Relaxed crystal structures

BaI2 (Pnma), relaxed in PBE:
{"group": "Pnma", "cell": {"a": 12.85, "b": 5.374, "c": 8.827}, "sites": [["Ba", "4c", 0.169, 0.25, 0.1347], ["I", "4c", 0.3746, 0.25, 0.878], ["I", "4c", 0.3903, 0.25, 0.3823]]}

BaI2 (Cmce), relaxed in PBE:
{"group": "Cmce", "cell": {"a": 5.201, "b": 8.973, "c": 15.434}, "sites": [["Ba", "4a", 0, 0, 0], ["I", "8f", 0, 0.1662, 0.3855]]}

YbI2 (Cmce), relaxed in PBE:
{"group": "Cmce", "cell": {"a": 4.503, "b": 7.795, "c": 16.049}, "sites": [["Yb", "4a", 0, 0, 0], ["I", "8f", 0, 0.1666, 0.3888]]}

BaI2 (Fm-3m), relaxed in PBE:
{"group": "Fm-3m", "cell": {"a": 8.342}, "sites": [["Ba", "4a", 0, 0, 0], ["I", "8c", 0.25, 0.25, 0.25]]}
